Relaxed surfaces of CaLa2Se4 (I-42d)

Miller indices refer to the conventional cell with roughly a = 9.0 Å, c = 9.0 Å. A slab's termination, or an adsorbate's site, needn't be the most stable one. Unless it was free, the lattice is the bulk crystal's, which may come from another functional.

A (100) slab (6 Ca, 12 La and 24 Se atoms), relaxed in r2SCAN with the first 16 atoms held:
42
Lattice="9.035 0 0 0 9.1167 0 0 0 29.1925" pbc="T T F"
Se 7.402 4.068 12.338
Se 6.151 7.328 12.338
La 6.776 1.14 12.852
Se 0.654 0.49 13.317
Se 3.863 1.789 13.317
La 1.169 3.419 13.942
La 3.348 7.977 13.942
Se 3.863 5.049 14.567
Se 0.654 6.347 14.567
La 6.776 5.698 15.032
Se 7.402 2.769 15.546
Se 6.151 8.626 15.546
Ca 0 0 16.201
Ca 4.518 2.279 16.201
Se 1.633 2.769 16.855
Se 2.884 8.626 16.855
Se 1.159 2.73 7.932
La 2.128 5.337 8.587
Se 5.058 5.168 8.769
Se 8.433 6.294 8.867
La 7.59 3.416 9.367
La 5.898 7.936 9.54
Se 5.075 1.707 9.937
Se 8.289 0.528 10.177
La 2.13 1.323 10.474
Se 2.889 7.561 10.74
Se 1.715 4.193 11.199
Ca 0.075 6.966 11.649
Ca 4.577 4.523 11.688
La 2.258 5.697 17.258
Se 5.139 5.072 17.702
Se 8.412 6.321 17.701
La 7.721 3.493 18.682
La 5.831 7.898 18.69
Se 8.444 0.411 19.257
La 2.258 1.144 19.296
Se 5.109 1.866 19.262
Se 1.426 3.983 20.177
Se 3.085 7.412 20.169
Ca 4.24 4.679 20.417
Ca 0.275 6.715 20.417
Se 6.772 5.705 20.924

A (100) slab (6 Ca, 12 La and 24 Se atoms), relaxed in r2SCAN:
42
Lattice="9.035 0 0 0 9.1167 0 0 0 29.1925" pbc="T T F"
Ca 4.023 2.359 8.2
Se 1.374 3.117 8.362
Se 3.4 8.682 8.387
La 2.233 5.91 9.204
Se 5.09 4.978 9.254
Se 8.41 6.385 9.543
La 7.885 3.517 10.088
La 5.815 7.929 10.066
Se 8.34 0.572 10.729
Se 5.204 1.79 10.72
La 2.19 1.11 11.106
Se 1.688 4.061 11.711
Se 2.892 7.364 11.714
Ca 4.541 4.491 12.319
Ca 9.031 6.881 12.388
Se 7.442 4.083 12.977
Se 6.133 7.333 12.971
La 6.81 1.153 13.457
Se 0.683 0.489 13.961
Se 3.901 1.787 13.968
La 1.222 3.419 14.596
La 3.386 7.977 14.596
Se 3.901 5.05 15.225
Se 0.683 6.349 15.231
La 6.81 5.685 15.736
Se 7.442 2.754 16.215
Se 6.133 8.622 16.221
Ca 9.031 9.073 16.804
Ca 4.541 2.346 16.874
Se 1.688 2.776 17.482
Se 2.892 8.59 17.478
La 2.19 5.728 18.087
Se 5.204 5.047 18.472
Se 8.34 6.266 18.463
La 7.885 3.321 19.105
La 5.815 8.025 19.127
Se 8.41 0.452 19.65
Se 5.09 1.86 19.938
La 2.233 0.928 19.988
Se 1.374 3.721 20.831
Se 3.4 7.272 20.805
Ca 4.023 4.478 20.993

A (100) slab (6 Ca, 12 La and 24 Se atoms), relaxed in r2SCAN with the first 14 atoms held:
42
Lattice="9.035 0 0 0 9.1167 0 0 0 28.5383" pbc="T T F"
Se 7.402 4.068 12.338
Se 6.151 7.328 12.338
La 6.776 1.14 12.852
Se 0.654 0.49 13.317
Se 3.863 1.789 13.317
La 1.169 3.419 13.942
La 3.348 7.977 13.942
Se 3.863 5.049 14.567
Se 0.654 6.347 14.567
La 6.776 5.698 15.032
Se 7.402 2.769 15.546
Se 6.151 8.626 15.546
Ca 0 0 16.201
Ca 4.518 2.279 16.201
Se 1.12 3.074 7.627
Se 3.398 8.322 7.627
La 2.259 5.698 8.532
Se 5.125 5.022 8.877
Se 8.427 6.374 8.877
La 7.755 3.473 9.337
La 5.798 7.923 9.337
La 2.259 1.14 9.54
Se 8.356 0.573 10.174
Se 5.197 1.706 10.174
Se 1.671 3.952 11.104
Se 2.846 7.444 11.104
Ca 4.502 4.358 11.571
Ca 0.015 7.038 11.571
Se 1.599 2.768 17.014
La 2.259 5.698 16.997
Se 2.918 8.628 17.014
Se 5.165 5.172 17.887
Se 8.388 6.224 17.887
La 7.83 3.295 18.415
La 5.723 8.101 18.415
Se 8.444 0.327 19.361
La 2.259 1.14 19.418
Se 5.108 1.952 19.361
Ca 3.975 4.64 20.34
Ca 0.542 6.756 20.34
Se 1.236 3.931 20.482
Se 3.281 7.465 20.482

A (112) slab (6 Ca, 12 La and 24 Se atoms), relaxed in r2SCAN with the first 18 atoms held:
42
Lattice="7.8482 0 0 0 12.7775 0 0 0 26.5113" pbc="T T F"
Se 4.875 1.577 11.27
Se 0.951 8.006 11.27
Se 3.552 10.275 11.531
Se 7.476 12.085 11.531
Se 2.078 4.771 12.074
Se 6.002 4.812 12.074
La 7.788 2.424 12.551
La 3.864 7.159 12.551
Se 2.261 0.692 13.41
Se 6.185 8.891 13.41
La 1.195 10.354 13.446
La 5.119 12.007 13.446
Ca 3.83 3.194 13.926
Ca 7.754 6.389 13.926
Se 6.151 1.618 14.981
Se 2.227 7.965 14.981
Se 0.904 3.887 15.241
Se 4.828 5.696 15.241
Se 5.92 3.457 7.958
Se 1.996 6.126 7.958
Se 0.68 11.06 8.383
Se 4.604 11.301 8.383
La 6.557 0.661 8.863
La 2.633 8.922 8.863
La 3.707 4.215 9.578
La 7.631 5.368 9.578
Se 1.123 2.398 9.696
Se 5.047 7.185 9.696
Ca 6.482 9.718 10.086
Ca 2.557 12.642 10.086
Se 7.39 11.078 16.228
Se 3.466 11.283 16.228
La 1.346 0.956 16.303
La 5.271 8.627 16.303
La 6.406 3.986 17.098
La 2.482 5.597 17.098
Ca 5.436 0.295 17.415
Se 3.649 2.72 17.445
Se 7.573 6.863 17.445
Ca 1.512 9.288 17.415
Se 7.565 1.785 18.586
Se 3.641 7.798 18.586

A (211) slab (6 Ca, 12 La and 24 Se atoms), relaxed in r2SCAN with the first 16 atoms held:
42
Lattice="7.8482 0 0 0.0945 12.835 0 0 0 26.7015" pbc="T T F"
Se 1.568 4.666 11.493
Se 5.527 6.49 11.514
Se 3.123 11.995 12.037
Se 7.047 11.975 12.002
Ca 1.277 1.552 12.483
La 5.283 9.545 12.466
Se 6.803 3.251 13.326
La 3.889 4.784 13.423
Ca 7.848 6.36 13.406
Se 2.925 7.845 13.352
La 5.166 0.743 13.835
La 1.359 10.368 13.901
Se 2.845 2.349 14.91
Se 6.849 8.746 14.922
Se 0.232 0.053 15.208
Se 4.216 11.065 15.187
Se 3.219 0.397 7.927
Se 4.484 5.262 8.347
Se 0.569 5.587 8.299
La 2.489 3.143 8.8
Ca 6.348 7.511 8.903
Se 0.063 1.416 9.534
Se 4.247 9.597 9.478
La 1.635 11.53 9.627
Ca 5.282 12.819 9.873
La 2.63 7.056 10.058
La 6.604 4.006 10.251
Se 0.354 8.945 10.652
Se 4.168 2.397 11.182
Se 5.553 5.655 15.63
Se 1.777 5.609 16.047
Ca 3.735 8.136 16.223
La 7.858 3.016 16.477
Ca 2.701 12.787 16.975
Se 5.416 1.137 17.091
La 6.604 11.064 17.053
Se 1.448 9.817 17.158
La 4 3.721 17.535
La 7.377 7.046 17.533
Se 5.357 8.892 18.479
Se 1.799 2.13 18.57
Se 6.562 4.532 18.772

A (213) slab (10 Ca, 20 La and 40 Se atoms), relaxed in r2SCAN with the first 29 atoms held:
70
Lattice="7.8482 0 0 -2.6476 19.5221 0 0 0 29.1808" pbc="T T F"
La 1.195 12.189 12.114
Se 7.476 0.981 12.333
Se 6.185 10.746 12.357
La -0.06 4.234 12.743
Se 0.904 18.726 12.677
Se -1.697 16.449 12.853
Ca -0.094 8.388 13.34
Se 2.261 2.697 13.915
Ca 3.83 5.252 13.947
Se 2.227 10.137 14.075
La 5.119 1.268 14.229
Se 3.354 13.466 14.249
Se -0.57 13.426 14.257
La 1.217 15.861 14.272
La -1.453 19.167 14.543
Se 4.828 7.958 14.762
Se 3.538 17.724 14.785
Se 0.904 6.182 15.106
La 5.141 11.212 15.172
Se 6.151 3.904 15.281
Ca 5.106 15.366 15.768
Se -0.386 9.675 16.344
Ca 1.182 12.23 16.375
Se -0.421 17.114 16.503
Se 3.354 0.921 16.678
Se 7.278 0.881 16.686
La 1.217 3.316 16.7
La 2.471 8.246 16.658
La 6.395 6.622 16.972
Se 6 4.391 8.12
Se 4.995 8.136 8.979
Se -1.951 18.832 9.434
Se 1.963 19.114 9.372
La 6.625 1.732 9.452
La -0.28 6.717 9.517
Ca 6.247 10.857 9.48
Se 1.209 3.691 9.873
La 3.916 5.195 9.86
Se -0.57 13.66 9.936
Se 0.808 9.386 10.323
Se 3.536 11.745 10.306
La 0.048 16.883 10.323
Ca 2.534 1.221 10.843
Ca 3.807 17.913 11.437
Se 2.391 15.362 11.464
Se 4.899 3.055 11.623
La 3.715 8.979 11.611
Se 5.942 6.437 11.928
Se 2.001 6.472 11.854
La 5.09 13.757 11.853
Se 3.54 5.283 17.114
Se 2.179 14.963 17.143
Se -1.757 13.147 17.512
Se 3.485 10.939 17.623
La 2.6 17.984 17.62
Ca 5.106 2.913 17.967
Ca -1.035 19.233 18.683
Se -0.443 4.565 18.861
La -0.212 15.276 18.982
La -1.398 10.424 19.12
Se 4.91 16.548 19.067
Se 4.525 7.89 19.254
La 3.73 13.624 19.308
Se 0.711 8.094 19.353
Se 2.632 2.717 19.609
La 2.316 5.574 19.733
Se 0.963 12.454 19.822
Se 0.978 17.71 20.02
Ca 2.702 10.041 20.219
Se 4.829 11.702 21.177
